Relaxed point defects in K3DySb2O6 (P-3m1)

Each is one defect in a periodic cell, named by the atoms that it adds and removes. Nearby atoms may have rearranged, and its site needn't be the most stable one. Unless it was free, the lattice is the bulk crystal's, which may come from another functional.

O in place of one K atom (Dy6K17O37Sb12, charge -2, atomic moments summing to 0.8 μB), loosely relaxed in r2SCAN:
72
Lattice="9.0652 5.2338 0 0 10.4676 0 0 0 14.1808" pbc="T T T"
O 1.542 2.67 0.007
K 2.938 5.086 -0.001
Sb 2.958 1.714 1.254
Sb 6.079 6.897 1.258
Sb 0.012 6.964 1.268
O 1.455 6.056 2.196
O 4.564 6.109 2.18
O 6.036 8.606 2.178
O 4.497 11.302 2.227
O 7.61 11.309 2.171
O 3.151 3.355 2.288
K 0.069 3.373 2.386
O 7.433 6.09 2.359
O 0.013 8.542 2.364
O 1.644 11.336 2.387
K 3.017 8.732 2.489
K 6.036 13.891 2.496
Dy 3.037 5.176 3.525
Dy 0.013 10.423 3.52
Dy 6.044 10.418 3.507
K 0.006 6.92 4.597
K 6.049 6.939 4.597
K 3.055 12.16 4.586
O 1.464 4.286 4.89
O 4.605 4.33 4.939
O 3.019 6.99 4.903
O 9.053 6.988 4.939
O 4.488 9.511 4.9
O 7.604 9.528 4.901
O 6.043 12.234 4.885
O 1.555 9.513 4.964
O 7.52 14.749 4.957
Sb 0.002 3.455 5.845
Sb 3.035 8.669 5.862
Sb 6.048 13.904 5.866
K 2.999 5.194 7.091
K 6.022 10.435 7.087
K 9.048 15.674 7.091
Sb 2.984 1.727 8.329
Sb 5.985 6.953 8.314
Sb 9.018 12.187 8.309
O 7.47 6.122 9.217
O 1.448 6.16 9.248
O 1.534 11.315 9.244
O 8.994 13.882 9.221
O 2.96 3.406 9.291
O 4.552 6.091 9.286
O 5.969 8.642 9.259
O 7.571 11.338 9.278
O 4.453 11.359 9.266
K 2.982 8.708 9.58
K 8.996 8.714 9.591
K 5.983 13.919 9.578
Dy 2.96 5.21 10.657
Dy 9.017 5.218 10.662
Dy 5.998 10.437 10.662
K 6.05 6.974 11.691
K 9.01 12.167 11.679
K 2.876 1.742 11.792
O 7.377 4.294 11.812
O 9.015 7.082 11.801
O 1.547 9.458 11.82
O 1.324 4.406 11.898
O 7.536 9.517 11.921
O 4.504 4.261 11.984
O 3.026 6.997 12.006
O 4.426 9.537 11.991
O 6.01 12.239 12
Sb 6.023 3.484 12.91
Sb 9.061 8.649 12.928
Sb 2.936 8.707 12.919
K 6.019 10.419 14.176

O in place of one Dy atom (Dy5K18O37Sb12, charge +1), loosely relaxed in r2SCAN:
72
Lattice="9.0652 5.2338 0 0 10.4676 0 0 0 14.1808" pbc="T T T"
K 0.041 10.479 0.067
Sb 0.057 6.503 1.14
Sb 5.625 7.188 1.136
Sb 3.217 1.895 1.175
O 8.636 13.535 1.419
O 7.399 6.637 1.458
O 1.848 11.263 1.869
O 2.744 3.522 2.097
O 4.667 5.856 2.13
O 1.645 6.402 2.211
O 7.82 10.786 2.179
O 4.767 11.773 2.165
O 5.455 8.728 2.271
K 6.299 3.681 2.495
K 0.062 3.009 2.593
K 2.656 8.878 2.6
Dy 3.024 5.204 3.508
Dy 6.044 10.503 3.501
K 6.453 6.871 4.408
K 0.012 7.355 4.47
K 2.547 11.876 4.48
O 7.719 4.562 4.721
O 4.292 3.903 4.82
O 3.627 6.97 4.806
O 6.394 12.321 4.805
O 1.279 4.799 4.868
O 7.384 9.435 4.936
O 4.407 9.914 4.934
O 0.188 2.059 5.384
O 1.702 9.067 5.633
O 6.998 4.555 5.936
Sb 3.488 8.534 5.901
Sb 9.013 9.091 5.898
Sb 5.55 13.549 5.97
K 3.015 5.258 7.056
K 0.14 10.534 7.093
K 6.11 10.454 7.178
Sb 0.001 7.002 8.341
Sb 6.096 7.022 8.338
Sb 3.07 12.188 8.352
O 3.028 3.453 9.2
O 4.646 6.104 9.204
O 1.537 6.204 9.198
O 7.558 6.206 9.288
O 0.006 8.668 9.317
O 6.042 8.685 9.318
O 7.677 11.342 9.35
O 4.56 11.436 9.325
O 1.646 11.351 9.35
K 0.038 3.494 9.582
K 6.092 3.516 9.583
K 3.024 8.737 9.579
Dy 3.055 5.244 10.568
Dy 0.032 10.484 10.651
Dy 6.084 10.487 10.677
K 0.033 7.018 11.682
K 6.106 6.987 11.681
K 3.057 12.219 11.677
O 4.58 4.293 11.904
O 1.451 4.397 11.88
O 7.483 4.39 11.944
O 3.101 7.041 11.92
O 0.083 1.825 11.974
O 1.569 9.507 11.973
O 7.598 9.514 12.049
O 4.481 9.62 11.989
O 6.132 12.285 12.029
Sb 0.079 3.511 12.913
Sb 6.049 3.537 12.915
Sb 3.053 8.701 12.903
K 3.051 5.201 14.089
K 6.026 10.497 14.172

O in place of one Dy atom (Dy5K18O37Sb12, charge -1, atomic moments summing to 1.6 μB), loosely relaxed in r2SCAN:
72
Lattice="9.0652 5.2338 0 0 10.4676 0 0 0 14.1808" pbc="T T T"
K 9.052 5.235 0.16
Sb 3.26 1.916 1.129
Sb 0.036 6.696 1.114
Sb 5.796 7.115 1.153
O 1.886 11.265 1.787
O 8.821 13.658 1.824
O 7.428 6.467 1.857
O 4.631 5.912 2.104
O 1.618 6.28 2.148
O 7.793 10.902 2.111
O 2.816 3.489 2.162
O 5.548 8.718 2.21
O 4.774 11.752 2.159
K 6.299 3.7 2.502
K 0.081 3.136 2.598
K 2.642 8.846 2.588
Dy 3.027 5.24 3.492
Dy 6.06 10.487 3.464
K 6.386 6.957 4.438
K 0.06 7.248 4.409
K 2.526 11.851 4.383
O 4.406 4.021 4.847
O 7.755 4.562 4.766
O 3.52 7.018 4.835
O 6.405 12.339 4.783
O 1.339 4.718 4.887
O 7.467 9.487 4.885
O 4.447 9.882 4.927
O 0.152 2.032 5.323
O 1.649 9.239 5.327
O 7.085 4.502 5.941
Sb 3.344 8.622 5.905
Sb 9.037 9.046 5.923
Sb 5.543 13.503 5.981
K 3.019 5.293 7.059
K 6.102 10.375 7.143
K 0.208 10.552 7.097
Sb 6.096 6.991 8.315
Sb 3.033 12.187 8.326
Sb 9.059 12.245 8.309
O 3.062 3.445 9.201
O 4.622 6.115 9.222
O 1.484 6.155 9.213
O 7.53 6.14 9.292
O 0.034 8.664 9.315
O 6.068 8.65 9.324
O 4.516 11.376 9.275
O 7.631 11.381 9.305
O 1.612 11.389 9.365
K 0.007 3.489 9.585
K 3.029 8.724 9.584
K 6.071 13.969 9.597
Dy 3.038 5.238 10.584
Dy 0.014 10.469 10.668
Dy 6.06 10.472 10.651
K 0.012 6.983 11.651
K 6.063 6.978 11.66
K 3.029 12.214 11.674
O 1.464 4.329 11.903
O 4.594 4.33 11.929
O 3.043 7.046 11.919
O 7.492 4.333 11.954
O 9.064 7.054 11.967
O 1.573 9.551 11.988
O 4.473 9.582 11.974
O 7.618 9.566 11.998
O 6.059 12.281 11.986
Sb 0.037 3.497 12.929
Sb 6.042 3.509 12.93
Sb 3.03 8.705 12.933
K 3.024 5.231 14.12
K 6.039 10.468 14.159

O in place of one Dy atom (Dy5K18O37Sb12, charge -3), loosely relaxed in r2SCAN:
72
Lattice="9.0652 5.2338 0 0 10.4676 0 0 0 14.1808" pbc="T T T"
K 6.055 10.487 0.005
K 0.015 0.027 0.167
Sb 3.312 1.945 1.108
Sb 0.054 6.669 1.093
Sb 5.744 7.143 1.101
O 7.458 6.611 1.699
O 1.969 11.231 1.733
O 8.789 13.657 1.72
O 2.756 3.507 2.114
O 4.698 5.887 2.145
O 1.659 6.343 2.133
O 7.823 10.901 2.137
O 5.502 8.76 2.153
O 4.817 11.817 2.184
K 0.074 3.157 2.634
K 6.346 3.718 2.618
K 2.659 8.849 2.607
Dy 3.033 5.251 3.51
Dy 6.068 10.47 3.483
K 6.465 6.821 4.449
K 2.598 11.836 4.377
K 9.018 12.677 4.406
O 4.263 3.855 4.799
O 7.474 9.392 4.849
O 7.539 4.497 4.907
O 1.297 4.853 4.883
O 3.613 6.972 4.862
O 4.468 9.852 4.925
O 6.381 12.248 4.894
O 1.717 9.188 5.295
O 0.332 2.11 5.397
Sb 3.394 8.583 5.928
Sb 9.053 9.121 5.94
Sb 5.47 13.488 6.016
O 6.78 4.504 6.2
K 0.098 10.466 6.904
K 3.045 5.277 7.02
K 6.104 10.376 7.098
Sb 6.112 7.002 8.308
Sb 3.017 12.163 8.312
Sb 9.062 12.24 8.308
O 3.022 3.422 9.212
O 4.645 6.091 9.209
O 1.497 6.167 9.217
O 7.534 6.181 9.332
O 0.008 8.647 9.335
O 4.505 11.384 9.299
O 7.644 11.359 9.311
O 6.037 8.651 9.35
O 1.612 11.357 9.373
K 0.014 3.48 9.579
K 6.092 3.52 9.556
K 3.029 8.729 9.578
Dy 3.049 5.234 10.564
Dy 0.014 10.471 10.645
Dy 6.06 10.474 10.645
K 0.019 6.984 11.652
K 6.072 6.98 11.66
K 3.034 12.211 11.664
O 4.592 4.309 11.906
O 1.46 4.353 11.888
O 7.484 4.351 11.941
O 3.073 7.053 11.891
O 0.038 1.828 11.958
O 1.572 9.528 11.96
O 4.469 9.602 11.987
O 7.617 9.551 11.996
O 6.085 12.289 11.976
Sb 0.051 3.502 12.931
Sb 6.046 3.515 12.927
Sb 3.026 8.7 12.932
K 3.046 5.243 14.148

O in place of one Dy atom (Dy5K18O37Sb12, charge -5), loosely relaxed in r2SCAN:
72
Lattice="9.0652 5.2338 0 0 10.4676 0 0 0 14.1808" pbc="T T T"
O 9.013 13.203 0.348
O 6.957 6.464 0.406
O 2.162 11.7 0.353
Sb 3.655 2.13 1.124
Sb 5.422 7.331 1.13
Sb 9.051 11.476 1.15
O 2.716 3.377 2.277
K 6.942 4.013 2.32
O 4.773 5.926 2.299
O 1.552 6.435 2.276
K 9.044 7.688 2.328
O 6.302 8.621 2.28
K 2.147 9.247 2.344
O 4.288 11.188 2.295
O 7.527 11.65 2.337
Dy 3.003 5.239 3.539
O 0.018 10.461 3.522
Dy 6.022 10.47 3.553
K 2.127 1.248 4.73
K 9.056 13.239 4.739
O 1.493 4.082 4.763
O 4.725 4.515 4.809
K 6.979 6.421 4.801
O 2.72 7.088 4.809
O 7.473 9.29 4.828
O 4.24 9.774 4.772
O 6.28 12.316 4.829
Sb 3.665 8.342 5.943
Sb 5.428 3.146 5.989
Sb 9.041 9.435 5.962
O 6.976 4.054 6.621
O 0.014 2.434 6.673
O 2.176 9.188 6.78
K 2.997 5.231 7.128
K 6.026 10.467 7.139
K 0.039 10.454 7.29
Sb 6.102 6.943 8.339
Sb 0.001 7.03 8.338
Sb 2.979 12.178 8.339
O 3.028 3.432 9.271
O 1.456 6.118 9.28
O 4.58 6.128 9.266
O 6.038 8.661 9.282
O 4.493 11.375 9.288
O 7.602 11.356 9.273
O 1.602 0.924 9.431
O 7.47 6.149 9.437
O 9.057 13.848 9.433
K 0.005 3.407 9.488
K 2.967 8.748 9.493
K 6.111 13.991 9.496
Dy 3.026 5.23 10.635
Dy 0.006 10.461 10.639
Dy 6.048 10.462 10.642
O 0.004 1.839 11.843
K 6.119 6.935 11.791
O 1.608 9.538 11.837
K 2.964 12.172 11.786
K 9.064 12.279 11.788
O 7.473 14.778 11.847
O 1.465 4.335 11.996
O 4.582 4.324 11.992
O 3.039 7.03 11.993
O 4.496 9.558 12.008
O 7.611 9.571 12.003
O 6.042 12.266 11.999
Sb 0.008 3.423 12.937
Sb 2.974 8.746 12.937
Sb 6.1 13.985 12.939
K 0.02 10.453 14.006
K 3.015 5.24 14.133
K 6.039 10.473 14.143

O in place of one Dy atom (Dy5K18O37Sb12, charge +2, atomic moments summing to 0.8 μB), loosely relaxed in r2SCAN:
72
Lattice="9.0652 5.2338 0 0 10.4676 0 0 0 14.1808" pbc="T T T"
K 3.261 5.222 0.034
O 8.052 8.057 0.335
O 8.696 13.014 0.256
Sb 5.807 7.339 1.028
Sb 3.162 1.846 1.203
Sb 0.144 6.239 1.193
O 1.66 11.359 1.872
O 2.954 3.515 2.186
O 5.161 5.935 2.166
O 1.745 6.518 2.203
O 5.991 8.669 2.341
O 4.585 11.486 2.258
O 7.794 11.27 2.435
K 6.157 13.803 2.379
K 2.766 9.026 2.667
K 0.108 2.937 2.772
Dy 3.148 5.243 3.572
Dy 6.037 10.507 3.658
O 7.78 4.566 4.169
K 6.271 7.073 4.633
K 0.077 7.201 4.598
K 2.623 11.905 4.551
O 1.387 4.674 4.774
O 3.46 7.031 4.807
O 4.441 4.076 4.935
O 6.346 12.364 4.874
O 7.506 9.562 5.033
O 4.456 9.784 5.001
O 1.614 9.29 5.239
O 0.16 2.052 5.424
O 7.237 4.676 5.409
Sb 0.067 3.865 5.944
Sb 3.233 8.597 5.937
Sb 5.752 13.73 6.028
K 0.134 10.484 7.095
K 3.007 5.264 7.184
K 6.008 10.408 7.2
Sb 2.986 1.766 8.39
Sb 5.983 6.931 8.384
Sb 9.054 12.113 8.407
O 7.468 6.098 9.291
O 6.007 8.612 9.342
O 1.547 11.322 9.292
O 7.541 11.321 9.287
O 4.444 11.375 9.327
O 9.043 13.825 9.288
O 2.9 3.401 9.425
O 1.385 6.036 9.436
O 4.53 6.079 9.364
K 8.988 8.652 9.542
K 2.998 8.7 9.644
K 6.018 13.935 9.646
Dy 5.965 10.463 10.647
Dy 9.047 15.617 10.591
Dy 3.008 5.212 10.719
K 5.973 6.906 11.657
K 2.998 12.159 11.728
K 9.005 12.258 11.778
O 0.016 1.736 11.925
O 7.447 4.363 11.942
O 4.556 4.31 12.014
O 1.57 9.547 11.965
O 7.578 9.616 12.011
O 6.033 12.269 11.98
O 3.004 6.997 12.065
O 4.484 9.536 12.058
O 1.427 4.262 12.58
Sb 8.872 8.567 12.872
Sb 6.051 13.947 12.936
Sb 2.989 8.708 12.973
K 0.016 10.392 14.159
K 6.053 10.601 14.17

O in place of one Dy atom (Dy5K18O37Sb12, charge -2, atomic moments summing to 0.8 μB), loosely relaxed in r2SCAN:
72
Lattice="9.0652 5.2338 0 0 10.4676 0 0 0 14.1808" pbc="T T T"
K 9.054 5.237 0.193
Sb 3.286 1.928 1.108
Sb 0.032 6.701 1.098
Sb 5.806 7.102 1.127
O 1.909 11.271 1.756
O 8.837 13.657 1.835
O 7.43 6.468 1.859
O 4.654 5.913 2.129
O 1.623 6.277 2.13
O 7.792 10.931 2.127
O 2.828 3.488 2.162
O 5.577 8.719 2.189
O 4.778 11.755 2.174
K 6.314 3.691 2.532
K 0.082 3.13 2.618
K 2.641 8.857 2.601
Dy 3.023 5.256 3.486
Dy 6.057 10.461 3.462
K 6.386 6.948 4.42
K 0.056 7.237 4.397
K 2.532 11.854 4.35
O 7.765 4.537 4.814
O 3.504 7.015 4.845
O 6.404 12.326 4.814
O 4.396 4.01 4.862
O 1.34 4.709 4.881
O 7.474 9.476 4.883
O 4.442 9.873 4.93
O 0.166 2.036 5.314
O 1.644 9.239 5.296
Sb 3.325 8.623 5.92
Sb 9.044 9.043 5.938
O 7.067 4.507 5.969
Sb 5.534 13.499 6.001
K 3.003 5.302 7.039
K 6.1 10.36 7.113
K 0.223 10.561 7.065
Sb 6.091 6.991 8.313
Sb 3.033 12.191 8.326
Sb 9.056 12.244 8.31
O 3.037 3.445 9.211
O 4.63 6.09 9.22
O 1.486 6.176 9.226
O 7.535 6.16 9.295
O 6.041 8.647 9.331
O 0.001 8.664 9.315
O 4.523 11.4 9.279
O 7.633 11.365 9.301
O 1.621 11.372 9.363
K 0.002 3.494 9.583
K 6.065 3.504 9.597
K 3.023 8.726 9.586
Dy 3.034 5.241 10.587
Dy 6.055 10.473 10.649
Dy 0.009 0.004 10.663
K 3.025 1.749 11.678
K 0.009 6.984 11.653
K 6.057 6.98 11.667
O 1.454 4.349 11.904
O 4.582 4.312 11.921
O 7.476 4.355 11.946
O 3.064 7.049 11.913
O 0.024 1.825 11.957
O 1.562 9.532 11.962
O 4.463 9.6 11.969
O 7.61 9.552 11.983
O 6.075 12.286 11.976
Sb 0.033 3.499 12.928
Sb 6.039 3.51 12.928
Sb 3.023 8.71 12.927
K 3.032 5.24 14.147
K 6.046 10.462 14.176

O in place of one Dy atom (Dy5K18O37Sb12, charge -4, atomic moments summing to 0.8 μB), loosely relaxed in r2SCAN:
72
Lattice="9.0652 5.2338 0 0 10.4676 0 0 0 14.1808" pbc="T T T"
K 0.034 10.131 0.04
O 8.562 12.708 0.215
Sb 3.43 2.09 1.003
O 7.24 6.267 1.115
Sb 5.647 7.294 1.182
O 1.931 11.413 1.235
Sb 8.998 11.279 1.438
O 2.9 3.574 2.145
O 1.66 6.611 2.14
O 4.708 11.624 2.117
O 6.307 8.839 2.168
K 2.605 9.082 2.378
K 0.102 2.436 2.522
K 6.781 14.32 2.513
O 4.745 6.274 2.571
O 7.754 11.764 2.845
O 0.322 10.153 3.273
Dy 2.952 5.343 3.561
Dy 6.017 10.571 3.616
O 1.072 4.539 4.446
O 4.112 9.645 4.426
K 6.744 6.697 4.51
K 2.651 11.943 4.533
K 0.199 7.776 4.612
O 2.711 7.054 5.029
O 4.26 4.288 5.055
O 7.231 9.393 5.115
O 5.641 12.155 5.159
O 7.221 4.192 5.281
O 0.141 2.056 5.582
Sb 3.765 8.432 5.886
Sb 9.004 9.155 5.879
Sb 5.669 3.398 6.052
O 2.424 9.41 6.847
K 0.019 10.4 7.041
K 2.895 5.266 7.16
K 5.998 10.514 7.236
Sb 2.994 1.732 8.33
Sb 6.069 6.941 8.338
Sb 9.028 12.214 8.359
O 4.546 6.136 9.25
O 1.516 0.962 9.306
O 2.993 3.418 9.337
O 1.416 6.135 9.331
O 6.027 8.632 9.316
O 7.581 11.34 9.321
O 8.977 13.864 9.349
O 7.455 6.112 9.397
O 4.426 11.351 9.355
K 2.955 8.763 9.463
K 0.002 3.467 9.599
K 6.022 3.489 9.654
Dy 9.059 15.685 10.634
Dy 3.014 5.231 10.657
Dy 6.029 10.45 10.675
K 2.995 1.735 11.674
K 6.068 6.938 11.731
K 9.026 12.227 11.799
O 0.031 1.804 11.886
O 7.484 4.323 11.939
O 1.624 9.561 11.856
O 1.455 4.336 12.029
O 4.606 4.375 11.981
O 3.062 7.05 11.962
O 7.609 9.523 12.005
O 4.508 9.575 12.048
O 6.007 12.295 11.959
Sb 2.999 8.732 12.929
Sb 0.007 3.405 12.964
Sb 6.065 13.968 12.971
K 3.014 5.35 14.167
K 6.117 10.593 14.15

O in place of one Sb atom (Dy6K18O37Sb11, charge -1), loosely relaxed in r2SCAN:
72
Lattice="9.0652 5.2338 0 0 10.4676 0 0 0 14.1808" pbc="T T T"
K 0.03 0.038 0.02
K 3.044 5.247 0.002
K 6.078 10.492 0.013
Sb 6.124 7.021 1.168
Sb 3.015 12.196 1.279
Sb 9.054 12.23 1.266
O 4.622 6.188 2.017
O 3.159 3.459 2.095
O 1.515 6.198 2.115
O 6.025 8.705 2.117
O 7.516 6.126 2.177
O 0.049 8.716 2.162
O 4.506 11.352 2.188
O 1.554 1.027 2.346
O 7.654 11.383 2.305
K 3.025 8.712 2.498
K 6.042 13.951 2.499
K 0.098 3.552 2.783
Dy 3.054 5.246 3.543
Dy 9.02 5.226 3.567
Dy 6.023 10.426 3.553
K 5.858 6.961 4.543
K 2.898 1.963 4.675
K 0.091 6.666 4.676
O 4.748 4.345 4.838
O 1.714 4.436 4.807
O 3.032 7.161 4.843
O 7.384 9.172 4.904
O 4.463 9.645 4.924
O 1.573 9.745 4.95
O 7.632 14.627 4.908
O 6.106 12.184 4.961
O 8.394 6.933 5.128
O 8.604 8.375 5.264
Sb 6.116 13.904 5.849
Sb 3.001 8.804 5.853
K 2.937 5.167 6.977
K 9.039 5.27 7.109
K 6.148 10.35 7.069
Sb 0.009 6.984 8.346
Sb 6.04 6.957 8.337
Sb 3.041 12.193 8.338
O 3.033 3.404 9.302
O 1.462 6.126 9.291
O 4.597 6.127 9.316
O 7.504 6.128 9.304
O -0.001 8.645 9.336
O 6.061 8.638 9.307
O 7.628 11.346 9.29
O 1.577 11.362 9.299
O 4.49 11.353 9.306
K 0.01 3.483 9.548
K 3.032 8.713 9.584
K 6.044 13.953 9.583
Dy 3.032 5.225 10.622
Dy 0.009 10.467 10.646
Dy 6.057 10.456 10.634
K 0.008 6.97 11.696
K 6.055 6.975 11.679
K 3.024 12.21 11.693
O 0.013 1.813 11.974
O 1.462 4.328 11.966
O 4.598 4.318 11.972
O 7.512 4.342 12
O 3.018 7.047 11.958
O 1.58 9.575 11.99
O 4.492 9.562 11.983
O 7.624 9.566 11.98
O 6.068 12.278 11.961
Sb 0.015 3.492 12.94
Sb 3.034 8.717 12.936
Sb 6.052 13.951 12.936

O in place of one Sb atom (Dy6K18O37Sb11, charge -3), relaxed in r2SCAN:
72
Lattice="9.0652 5.2338 0 0 10.4676 0 0 0 14.1808" pbc="T T T"
K 2.95 5.24 0.02
K 9.051 5.32 0.077
Sb 2.825 1.85 1.237
Sb 0.039 7.062 1.234
Sb 6.151 7.128 1.235
O 4.491 6.406 1.876
O 4.265 11.206 1.851
O 7.419 11.736 1.985
O 3.286 3.515 2.1
O 0.205 8.782 2.116
O 1.355 6.075 2.245
O 6.185 8.773 2.239
O 7.387 6.046 2.269
O 1.401 1.19 2.382
K 6.019 3.629 2.389
K 3.055 8.797 2.508
K 9.063 8.839 3.432
Dy 5.992 10.717 3.513
Dy 3.137 5.297 3.572
Dy 8.979 5.234 3.661
O 5.381 12.583 4.605
K 2.719 1.844 4.712
K 0.206 6.816 4.677
K 6.178 7.399 4.721
O 5.038 4.944 4.776
O 7.456 10.278 4.817
O 1.998 4.323 4.931
O 3.03 7.187 4.852
O 1.605 9.7 4.918
O 4.487 9.672 4.911
O 7.714 14.309 4.873
O 8.681 6.754 5.184
Sb 5.997 3.56 5.702
Sb 3.046 8.824 5.845
O 8.261 7.375 6.471
K 3.083 5.254 7.003
K 6.239 10.285 6.983
K 0.008 10.293 7.119
Sb 6.069 6.849 8.284
Sb 0.044 6.926 8.323
Sb 3.053 12.11 8.312
K 0.002 3.308 9.179
O 1.485 6.027 9.244
O 3.085 3.32 9.29
O 7.474 5.961 9.304
O 6.184 8.544 9.259
O 1.618 11.275 9.323
O 4.514 11.26 9.255
O 7.648 11.304 9.257
O 4.615 6.089 9.371
O 0.068 8.546 9.386
K 3.068 8.638 9.571
K 6.049 13.885 9.552
Dy 3.04 5.154 10.602
Dy 0.016 10.404 10.642
Dy 6.089 10.371 10.57
K 6.077 6.907 11.644
K 0.023 6.883 11.678
K 3.03 12.147 11.669
O 1.471 4.266 11.933
O 2.97 6.997 11.933
O 9.042 7.005 11.913
O 4.5 9.469 11.902
O 6.044 12.223 11.9
O 4.601 4.278 11.981
O 1.592 9.564 12.031
O 7.629 9.553 11.953
O 7.524 14.736 12.007
Sb 0.01 3.443 12.894
Sb 3.056 8.664 12.923
Sb 6.051 13.873 12.92
K 6.065 10.449 14.179

O in place of one Sb atom (Dy6K18O37Sb11, charge -2, atomic moments summing to 0.9 μB), loosely relaxed in r2SCAN:
72
Lattice="9.0652 5.2338 0 0 10.4676 0 0 0 14.1808" pbc="T T T"
K 0 0.07 0.012
K 2.985 5.232 0.02
K 6.065 10.468 0.015
Sb 2.896 1.803 1.226
Sb 0.026 6.996 1.22
Sb 6.161 7.064 1.207
O 4.543 6.333 1.928
O 4.325 11.225 1.961
O 3.26 3.474 2.112
O 0.205 8.736 2.06
O 7.488 11.646 2.104
O 1.394 6.067 2.196
O 6.171 8.733 2.175
O 1.434 1.128 2.319
O 7.431 6.036 2.264
K 6.009 3.56 2.464
K 3.094 8.73 2.494
K 0.02 3.592 3.143
Dy 9.051 15.592 3.523
Dy 3.107 5.266 3.578
Dy 6.015 10.606 3.553
K 2.823 1.85 4.648
K 6.141 7.297 4.614
K 0.132 6.659 4.677
O 4.957 4.817 4.84
O 7.434 9.953 4.847
O 5.6 12.468 4.775
O 1.895 4.32 4.876
O 2.983 7.158 4.856
O 4.463 9.618 4.896
O 1.596 9.71 4.907
O 7.728 14.468 4.91
O 8.893 6.885 5.061
Sb 6.058 3.565 5.785
Sb 3.016 8.798 5.841
O 8.333 7.472 6.17
K 3.011 5.217 6.998
K 6.137 10.395 6.998
K 0.042 10.341 7.121
Sb 0.015 6.945 8.337
Sb 6.031 6.916 8.324
Sb 3.034 12.163 8.323
O 3.072 3.37 9.3
O 7.476 6.033 9.281
O 1.449 6.05 9.275
O 4.579 6.137 9.348
O 0.057 8.601 9.341
O 6.122 8.601 9.293
O 1.572 11.344 9.303
O 4.476 11.297 9.282
O 7.609 11.357 9.283
K 9.064 8.647 9.445
K 3.036 8.678 9.587
K 6.038 13.917 9.579
Dy 3.023 5.191 10.623
Dy 0.004 10.436 10.637
Dy 6.057 10.423 10.608
K 0.011 6.93 11.674
K 6.058 6.945 11.677
K 3.027 12.182 11.678
O 1.468 4.268 11.943
O 9.024 7.025 11.942
O 4.495 9.497 11.943
O 4.604 4.328 11.986
O 2.964 7.02 11.958
O 1.584 9.587 12.002
O 7.633 9.579 11.957
O 6.02 12.252 11.953
O 7.521 14.753 11.989
Sb 0.002 3.468 12.917
Sb 3.032 8.695 12.931
Sb 6.048 13.923 12.932

K in place of one O atom (Dy6K19O35Sb12, charge +1), loosely relaxed in r2SCAN:
72
Lattice="9.0652 5.2338 0 0 10.4676 0 0 0 14.1808" pbc="T T T"
Sb 2.799 1.916 1.09
Sb 5.997 7.039 1.287
Sb 8.985 12.186 1.334
O 4.327 11.437 1.829
O 1.469 0.98 2.12
O 2.935 3.477 2.217
O 7.439 6.149 2.213
O 4.541 6.199 2.245
O 9.014 13.912 2.218
O 1.429 6.208 2.279
O 6.087 8.715 2.284
K 2.894 8.67 2.401
O 7.625 11.294 2.42
K 0.019 3.449 2.48
K 6.025 3.669 2.456
Dy 5.66 10.659 3.194
Dy 9.039 5.333 3.534
Dy 2.97 5.256 3.602
K 3.025 1.799 4.531
K 6.025 6.899 4.644
K 0.316 7.412 4.619
O 4.592 4.294 4.849
O 8.926 7.14 4.811
O 1.728 9.709 4.795
O 6.024 12.219 4.784
O 3.054 7.119 4.905
O 4.697 9.555 4.852
O 7.528 14.755 4.881
O 1.329 4.421 4.955
K 7.846 10.229 4.986
Sb 3.15 8.834 5.805
Sb 6.044 13.892 5.795
Sb 0.62 3.047 6.268
K 3.087 5.255 7.139
K 9.061 15.607 7.139
K 5.882 10.49 7.357
Sb 3.093 12.147 8.332
Sb 9.043 12.152 8.339
Sb 6.049 6.972 8.352
O 3.026 3.394 9.245
O 1.578 11.322 9.231
O 1.455 6.093 9.265
O 4.604 6.095 9.3
O 7.522 6.12 9.267
O 0.006 8.618 9.265
O 6.017 8.635 9.34
O 7.587 11.351 9.323
O 4.474 11.342 9.474
K 3.022 8.702 9.61
K 9.063 8.693 9.618
K 6.038 13.931 9.603
Dy 3.025 5.184 10.616
Dy 0.022 10.445 10.606
Dy 6.048 10.433 10.707
K 3.016 12.192 11.646
K 6.045 6.949 11.678
K 0.004 6.953 11.682
O 0.022 1.766 11.98
O 1.477 4.306 11.998
O 4.578 4.295 11.99
O 3.011 7.008 11.962
O 1.569 9.544 11.978
O 7.633 9.528 12.031
O 7.5 14.784 11.954
O 4.504 9.515 12.075
O 6.082 12.241 12.061
Sb 0.037 3.439 12.945
Sb 2.999 8.674 12.941
Sb 6.055 13.959 12.94
K 6.098 10.423 14.076
K 9.01 15.654 14.129
K 3.014 5.287 14.151
